Relaxed structures from a DFT study of Ir on Hf's site in HfO2 (P21/c)

They can include metastable forms and reference structures, such as a clean host or a free molecule. Learned potentials proposed many of the starting structures, and made any amorphous part.

A periodic cell (Hf47IrO96, charge +1), relaxed in r2SCAN:
144
Lattice="-4.2421 10.3633 -5.2226 4.2421 10.3633 5.2226 11.0983 -5.1817 -5.2226" pbc="T T T"
Hf 7.739 7.559 -8.918
O 6.173 6.439 -7.942
O 6.661 3.924 -7.713
O 6.663 9.108 -7.719
O 8.485 1.724 -7.021
O 3.371 6.896 -7.023
O 8.487 6.907 -7.016
Hf -0.018 7.992 -6.752
Hf 5.089 2.805 -6.736
Hf 5.087 7.995 -6.746
Hf 7.308 0.217 -6.308
Hf 2.19 5.401 -6.307
Hf 7.316 5.399 -6.308
Hf 2.186 10.597 -6.305
Hf 7.311 10.582 -6.311
O 9.028 -0.868 -6.033
O 3.886 4.273 -5.972
O 9.035 4.316 -6.031
O -1.197 9.494 -6.031
O 3.907 9.5 -6.032
O 9.032 9.496 -6.029
O 10.851 -3.847 -5.336
O 5.734 1.336 -5.311
O 10.864 1.325 -5.341
O 0.63 6.522 -5.337
O 5.73 6.514 -5.331
O 10.856 6.515 -5.333
O 0.586 11.745 -5.348
O 5.732 11.696 -5.334
O 10.853 11.706 -5.332
O 6.231 3.858 -5.09
O 1.109 9.047 -5.11
O 6.226 9.03 -5.108
O 8.048 0.862 -4.41
O 2.935 6.043 -4.405
O 8.048 6.051 -4.405
O -2.187 11.223 -4.404
O 2.903 11.208 -4.405
O 8.055 11.24 -4.418
Hf 9.774 -0.217 -4.132
Hf 4.671 5.001 -4.137
Hf 9.775 4.969 -4.133
Hf -0.47 10.143 -4.127
Hf 4.655 10.143 -4.136
Hf 9.777 10.152 -4.14
Hf 9.768 15.332 -4.131
Hf 6.885 2.372 -3.698
Hf 11.992 2.366 -3.706
Hf 1.757 7.562 -3.697
Hf 6.886 7.571 -3.699
Hf 11.99 7.555 -3.703
Hf 1.754 12.721 -3.695
Hf 6.874 12.736 -3.697
Hf 11.985 12.738 -3.694
O 8.593 -1.724 -3.419
O 8.585 3.466 -3.42
O -1.63 8.635 -3.419
O 3.487 8.63 -3.421
O 8.599 8.651 -3.414
O -1.64 13.82 -3.407
O 3.472 13.808 -3.44
O 8.583 13.839 -3.397
O 3.492 3.501 -3.279
O 5.243 1.316 -2.67
O 10.415 1.259 -2.728
O 0.192 6.429 -2.724
O 5.323 6.431 -2.723
O 10.417 6.442 -2.721
O 0.189 11.609 -2.724
O 5.295 11.621 -2.723
O 10.41 11.621 -2.715
O 5.297 16.812 -2.728
O 0.7 14.289 -2.55
O 5.787 -1.216 -2.51
O 0.679 3.919 -2.496
O 5.775 3.89 -2.479
O 10.908 3.921 -2.502
O 0.683 9.1 -2.494
O 5.793 9.112 -2.495
O 10.918 9.109 -2.505
O 5.78 14.294 -2.495
O 7.614 1.718 -1.809
O 12.731 1.716 -1.814
O 2.598 1.766 -1.753
O 2.505 6.899 -1.803
O 7.616 6.923 -1.791
O 12.738 6.895 -1.808
O 2.496 12.085 -1.803
O 7.613 12.081 -1.802
O 2.5 17.276 -1.799
Ir 4.247 2.804 -1.575
Hf -0.899 2.81 -1.512
Hf 9.338 2.807 -1.524
Hf -0.888 7.983 -1.517
Hf 4.219 7.989 -1.52
Hf 9.345 7.998 -1.519
Hf -0.892 13.171 -1.528
Hf 4.215 13.168 -1.527
Hf 1.337 0.205 -1.063
Hf 1.336 5.377 -1.105
Hf 6.452 5.417 -1.096
Hf 11.551 5.396 -1.089
Hf 1.325 10.572 -1.082
Hf 6.43 10.586 -1.085
Hf 1.324 15.764 -1.097
O 3.055 4.26 -0.803
O 8.161 4.322 -0.818
O 13.27 4.306 -0.803
O 3.054 9.497 -0.806
O 8.153 9.506 -0.794
O 3.056 14.688 -0.821
O 4.868 6.502 -0.118
O 9.975 6.516 -0.112
O 4.862 11.704 -0.104
O 5.306 3.768 -0.024
O 0.239 3.845 0.115
O 10.469 3.846 0.114
O 0.247 9.025 0.115
O 5.359 9.027 0.119
O 10.466 9.031 0.11
O 0.254 14.211 0.093
O 5.367 14.207 0.129
O 0.258 19.406 0.112
O 2.075 6.025 0.793
O 7.145 6.009 0.818
O 12.291 6.055 0.805
O 2.075 11.227 0.816
O 7.181 11.269 0.827
O 2.06 16.408 0.809
Hf 3.768 4.946 1.07
Hf 8.9 4.962 1.088
Hf 3.792 10.143 1.092
Hf 8.879 10.152 1.087
Hf 3.777 15.332 1.087
Hf 5.991 7.549 1.528
Hf 11.115 7.558 1.519
Hf 5.985 12.756 1.533
O 2.617 8.63 1.793
O 7.718 8.633 1.794
O 2.623 13.809 1.796
O 4.426 6.43 2.497
O 4.511 11.625 2.519
O 4.921 9.108 2.731
Hf 3.349 7.987 3.698

A periodic cell (Hf47IrO96, net moment 1 μB), relaxed in r2SCAN:
144
Lattice="-4.2421 10.3633 -5.2226 4.2421 10.3633 5.2226 11.0983 -5.1817 -5.2226" pbc="T T T"
Hf 7.742 7.566 -8.923
O 6.185 6.431 -7.949
O 6.659 3.913 -7.725
O 6.672 9.108 -7.721
O 8.475 1.725 -7.019
O 3.376 6.907 -7.02
O 8.496 6.9 -7.035
Hf 5.088 2.81 -6.737
Hf -0.025 7.993 -6.737
Hf 5.107 7.982 -6.744
Hf 7.3 0.198 -6.294
Hf 2.192 5.401 -6.308
Hf 7.364 5.359 -6.324
Hf 2.2 10.582 -6.306
Hf 7.313 10.588 -6.318
O 9.031 -0.855 -6.033
O 9.078 4.237 -6.045
O 3.912 4.314 -6.035
O -1.209 9.484 -6.001
O 3.922 9.494 -6.034
O 9.033 9.498 -6.036
O 10.836 1.431 -5.358
O 10.855 -3.833 -5.336
O 5.728 1.331 -5.335
O 0.623 6.523 -5.325
O 5.757 6.499 -5.346
O 10.852 6.537 -5.334
O 0.619 11.7 -5.327
O 5.74 11.695 -5.334
O 10.837 11.703 -5.334
O 6.227 3.84 -5.111
O 1.114 9.041 -5.09
O 6.233 9.018 -5.113
O 8.035 0.86 -4.409
O 2.933 6.046 -4.41
O 8.075 6.024 -4.447
O -2.176 11.237 -4.413
O 2.939 11.23 -4.41
O 8.046 11.222 -4.407
Hf 9.766 -0.196 -4.136
Hf 9.796 4.919 -4.147
Hf 4.662 4.968 -4.14
Hf 4.665 10.142 -4.137
Hf 9.762 10.135 -4.134
Hf -0.448 10.173 -4.125
Hf 9.765 15.336 -4.132
Hf 6.874 2.377 -3.697
Hf 11.979 2.408 -3.711
Hf 6.885 7.53 -3.72
Hf 11.982 7.55 -3.7
Hf 1.76 7.56 -3.695
Hf 1.766 12.737 -3.689
Hf 6.873 12.737 -3.697
Hf 11.934 12.733 -3.714
O 8.604 -1.719 -3.423
O 3.486 3.458 -3.423
O 8.59 3.453 -3.403
O 3.473 8.644 -3.425
O 8.599 8.62 -3.433
O -1.674 8.683 -3.378
O -1.629 13.82 -3.425
O 3.48 13.825 -3.417
O 8.6 13.815 -3.425
O 5.299 1.257 -2.719
O 10.417 1.257 -2.727
O 0.129 6.447 -2.713
O 5.304 6.438 -2.733
O 10.423 6.422 -2.724
O 0.197 11.605 -2.717
O 5.301 11.617 -2.724
O 10.428 11.612 -2.72
O 5.301 16.804 -2.716
O 5.792 -1.256 -2.488
O 5.793 3.928 -2.496
O 10.899 3.912 -2.467
O 0.68 3.952 -2.505
O 0.654 9.054 -2.468
O 5.797 9.1 -2.506
O 10.898 9.101 -2.492
O 0.677 14.291 -2.497
O 5.793 14.288 -2.493
O 2.503 1.725 -1.801
O 7.61 1.722 -1.796
O 12.726 1.736 -1.795
O 2.499 6.903 -1.815
O 7.619 6.889 -1.819
O 12.727 6.915 -1.794
O 2.497 12.088 -1.797
O 7.616 12.085 -1.801
O 2.501 17.269 -1.802
Ir -0.946 7.908 -1.705
Hf -0.891 2.821 -1.526
Hf 4.216 2.82 -1.518
Hf 9.33 2.808 -1.512
Hf 4.224 7.994 -1.528
Hf 9.333 7.978 -1.526
Hf -0.888 13.173 -1.52
Hf 4.214 13.164 -1.521
Hf 1.324 0.227 -1.087
Hf 1.302 5.437 -1.078
Hf 6.436 5.398 -1.085
Hf 11.548 5.403 -1.087
Hf 1.304 10.556 -1.066
Hf 6.44 10.575 -1.091
Hf 1.316 15.768 -1.09
O 3.033 4.327 -0.811
O 8.154 4.313 -0.797
O 13.279 4.331 -0.813
O 3.059 9.505 -0.816
O 8.162 9.488 -0.811
O 3.036 14.682 -0.808
O 4.862 6.52 -0.116
O 9.978 6.52 -0.107
O 4.876 11.7 -0.114
O 10.469 3.85 0.126
O 0.238 3.876 0.113
O 5.352 3.85 0.116
O 5.366 9.029 0.11
O 10.476 9.031 0.118
O 0.247 14.223 0.119
O 5.349 14.213 0.112
O 0.245 19.396 0.116
O 0.353 9.137 0.221
O 12.287 6.049 0.818
O 2.042 6.052 0.814
O 7.179 6.058 0.808
O 7.178 11.23 0.81
O 2.094 11.262 0.807
O 2.062 16.442 0.807
Hf 3.774 4.969 1.083
Hf 8.9 4.968 1.095
Hf 3.792 10.156 1.084
Hf 8.897 10.151 1.093
Hf 3.767 15.323 1.079
Hf 6 7.56 1.524
Hf 11.12 7.561 1.533
Hf 6.005 12.745 1.522
O 2.632 8.638 1.801
O 7.721 8.646 1.813
O 2.599 13.835 1.807
O 4.428 6.441 2.498
O 4.433 11.635 2.498
O 4.932 9.118 2.727
Hf 3.344 7.998 3.692

A periodic cell (Hf47IrO96, charge -1), relaxed in r2SCAN:
144
Lattice="-4.2421 10.3633 -5.2226 4.2421 10.3633 5.2226 11.0983 -5.1817 -5.2226" pbc="T T T"
Hf 7.716 7.495 -8.894
O 5.998 6.623 -8.154
O 6.659 4.027 -7.716
O 6.666 9.138 -7.719
O 8.485 1.743 -7.02
O 8.423 6.842 -6.99
O 3.354 6.918 -7.02
Hf 5.132 2.863 -6.759
Hf 5.13 7.949 -6.768
Hf -0.026 7.984 -6.748
Hf 7.312 0.234 -6.31
Hf 2.201 5.405 -6.309
Hf 2.209 10.565 -6.302
Hf 7.305 10.586 -6.312
O 9.034 -0.86 -6.039
O 3.918 4.315 -6.021
O 9.138 4.303 -6.045
Ir 7.397 5.281 -6.044
O -1.182 9.498 -6.04
O 3.923 9.491 -6.027
O 9.024 9.502 -6.02
O 10.876 -3.87 -5.396
O 5.726 6.484 -5.358
O 5.736 1.343 -5.333
O 10.865 1.326 -5.334
O 0.625 6.516 -5.336
O 10.864 6.506 -5.324
O 0.629 11.698 -5.331
O 5.739 11.7 -5.335
O 10.845 11.706 -5.332
O 6.268 3.811 -5.09
O 1.122 9.023 -5.109
O 6.233 9.025 -5.115
O 8.063 0.883 -4.422
O 2.939 6.043 -4.406
O 8.107 6.107 -4.358
O -2.172 11.216 -4.425
O 2.932 11.222 -4.399
O 8.05 11.237 -4.408
Hf 9.776 -0.227 -4.127
Hf 9.802 4.947 -4.134
Hf 4.68 4.978 -4.148
Hf -0.455 10.144 -4.132
Hf 4.656 10.145 -4.143
Hf 9.776 10.159 -4.13
Hf 9.78 15.376 -4.121
Hf 6.886 2.356 -3.687
Hf 12 2.365 -3.699
Hf 1.767 7.553 -3.699
Hf 6.867 7.577 -3.714
Hf 11.99 7.559 -3.701
Hf 1.752 12.738 -3.688
Hf 6.89 12.747 -3.693
Hf 11.987 12.777 -3.69
O 8.537 -1.658 -3.409
O 3.494 3.462 -3.422
O 8.595 3.468 -3.415
O -1.601 8.615 -3.442
O 3.49 8.629 -3.42
O 8.59 8.662 -3.411
O -1.655 13.798 -3.387
O 3.482 13.82 -3.424
O 8.601 13.841 -3.424
O 5.309 1.255 -2.72
O 10.413 1.272 -2.727
O 0.2 6.424 -2.729
O 5.304 6.45 -2.731
O 10.422 6.445 -2.723
O 0.188 11.609 -2.718
O 5.308 11.63 -2.73
O 10.421 11.649 -2.723
O 5.291 16.803 -2.725
O 5.777 -1.253 -2.496
O 0.687 3.923 -2.497
O 5.797 3.935 -2.492
O 10.916 3.929 -2.503
O 0.706 9.101 -2.503
O 5.796 9.119 -2.502
O 10.909 9.124 -2.497
O 0.664 14.271 -2.487
O 5.796 14.298 -2.499
O 2.513 1.725 -1.813
O 7.622 1.723 -1.788
O 12.727 1.733 -1.793
O 2.502 6.902 -1.788
O 7.604 6.924 -1.796
O 12.728 6.918 -1.798
O 2.504 12.09 -1.795
O 7.63 12.105 -1.802
O 2.489 17.267 -1.797
Hf -0.883 2.809 -1.523
Hf 4.231 2.807 -1.525
Hf 9.341 2.813 -1.522
Hf -0.868 7.975 -1.532
Hf 4.228 7.99 -1.52
Hf 9.332 7.998 -1.524
Hf -0.97 13.12 -1.508
Hf 4.223 13.176 -1.527
Hf 1.337 0.217 -1.106
Hf 1.33 5.384 -1.079
Hf 6.439 5.407 -1.088
Hf 11.552 5.409 -1.086
Hf 1.325 10.577 -1.089
Hf 6.45 10.599 -1.1
Hf 1.304 15.753 -1.084
O 3.044 4.297 -0.792
O 8.159 4.322 -0.812
O 13.272 4.328 -0.819
O 3.058 9.506 -0.818
O 8.16 9.506 -0.811
O 3.041 14.685 -0.815
O 4.86 6.511 -0.11
O 9.958 6.524 -0.118
O 4.874 11.702 -0.125
O 0.235 3.826 0.118
O 5.359 3.845 0.122
O 10.47 3.849 0.109
O 0.292 9.018 0.119
O 5.364 9.026 0.109
O 10.467 9.037 0.11
O 0.232 14.205 0.121
O 5.353 14.215 0.111
O 0.248 19.397 0.107
O 2.064 6.025 0.827
O 7.173 6.042 0.815
O 12.253 6.047 0.802
O 2.072 11.23 0.814
O 7.178 11.231 0.808
O 2.049 16.413 0.818
Hf 3.778 4.934 1.114
Hf 8.902 4.969 1.086
Hf 3.794 10.147 1.081
Hf 8.899 10.151 1.087
Hf 3.776 15.334 1.084
Hf 5.995 7.549 1.524
Hf 11.113 7.568 1.528
Hf 6.012 12.747 1.516
O 2.626 8.63 1.795
O 7.719 8.634 1.794
O 2.617 13.819 1.795
O 4.424 6.426 2.502
O 4.444 11.622 2.473
O 4.926 9.104 2.72
Hf 3.349 8.003 3.71
